Relaxed surfaces of CsSb4O6I (P6/mmm)

Miller indices refer to the conventional cell with roughly a = 5.7 Å, c = 9.3 Å. A slab's termination, or an adsorbate's site, needn't be the most stable one. Unless it was free, the lattice is the bulk crystal's, which may come from another functional.

A (0001) slab (4 Cs, 4 I, 24 O and 16 Sb atoms), relaxed in r2SCAN+rVV10:
48
Lattice="5.7738 0 0 0 10.0005 0 0 0 35.6181" pbc="T T F"
I 0 0 8.794
Sb 2.887 1.661 10.143
Sb 2.887 8.339 10.143
Sb 0 3.318 10.187
Sb 0 6.682 10.187
O 2.887 0 11.2
O 1.467 2.533 11.227
O 4.307 2.533 11.227
O 0 5 11.23
O 1.467 7.467 11.227
O 4.307 7.467 11.227
Cs 0 0 12.95
Cs 2.887 5 13.036
O 2.887 0 14.728
O 1.443 2.501 14.739
O 4.331 2.501 14.739
O 0 5 14.746
O 1.443 7.5 14.739
O 4.331 7.5 14.739
Sb 2.887 1.663 15.791
Sb 0 3.331 15.8
Sb 0 6.67 15.8
Sb 2.887 8.338 15.791
I 0 0 17.82
I 2.887 5 17.798
Sb 2.887 1.67 19.819
Sb 0 3.337 19.827
Sb 0 6.663 19.827
Sb 2.887 8.331 19.819
O 2.887 0 20.872
O 1.444 2.5 20.879
O 4.33 2.5 20.879
O 0 5 20.89
O 1.444 7.501 20.879
O 4.33 7.501 20.879
Cs 0 0 22.582
Cs 2.887 5 22.668
O 2.887 0 24.388
O 1.42 2.467 24.391
O 4.354 2.467 24.391
O 0 5 24.418
O 1.42 7.534 24.391
O 4.354 7.534 24.391
Sb 2.887 1.682 25.431
Sb 2.887 8.318 25.431
Sb 0 3.339 25.476
Sb 0 6.662 25.476
I 2.887 5 26.824

A (0001) slab (6 Cs, 6 I, 36 O and 24 Sb atoms), relaxed in r2SCAN+rVV10 with the first 26 atoms held:
72
Lattice="5.7738 0 0 0 10.0005 0 0 0 45.2371" pbc="T T F"
I 0 0 17.809
I 2.887 5 17.809
Sb 2.887 1.667 19.822
Sb 0 3.334 19.822
Sb 0 6.667 19.822
Sb 2.887 8.334 19.822
O 2.887 0 20.88
O 1.443 2.5 20.88
O 4.33 2.5 20.88
O 0 5 20.88
O 1.443 7.5 20.88
O 4.33 7.5 20.88
Cs 0 0 22.619
Cs 2.887 5 22.619
O 2.887 0 24.357
O 1.443 2.5 24.357
O 4.33 2.5 24.357
O 0 5 24.357
O 1.443 7.5 24.357
O 4.33 7.5 24.357
Sb 2.887 1.667 25.415
Sb 0 3.334 25.415
Sb 0 6.667 25.415
Sb 2.887 8.334 25.415
I 0 0 27.428
I 2.887 5 27.428
I 0 0 8.794
Sb 2.887 1.661 10.143
Sb 2.887 8.339 10.143
Sb 0 3.318 10.187
Sb 0 6.682 10.187
O 2.887 0 11.2
O 1.467 2.533 11.227
O 4.307 2.533 11.227
O 0 5 11.23
O 1.467 7.467 11.227
O 4.307 7.467 11.227
Cs 0 0 12.95
Cs 2.887 5 13.036
O 2.887 0 14.728
O 1.443 2.501 14.739
O 4.331 2.501 14.739
O 0 5 14.746
O 1.443 7.5 14.739
O 4.331 7.5 14.739
Sb 2.887 1.663 15.791
Sb 0 3.331 15.8
Sb 0 6.67 15.8
Sb 2.887 8.338 15.791
Sb 2.887 1.67 29.438
Sb 0 3.337 29.446
Sb 0 6.663 29.446
Sb 2.887 8.331 29.438
O 2.887 0 30.491
O 1.444 2.5 30.498
O 4.33 2.5 30.498
O 0 5 30.509
O 1.444 7.501 30.498
O 4.33 7.501 30.498
Cs 0 0 32.201
Cs 2.887 5 32.287
O 2.887 0 34.007
O 1.42 2.467 34.01
O 4.354 2.467 34.01
O 0 5 34.037
O 1.42 7.534 34.01
O 4.354 7.534 34.01
Sb 2.887 1.682 35.05
Sb 0 3.339 35.095
Sb 0 6.662 35.095
Sb 2.887 8.318 35.05
I 2.887 5 36.443
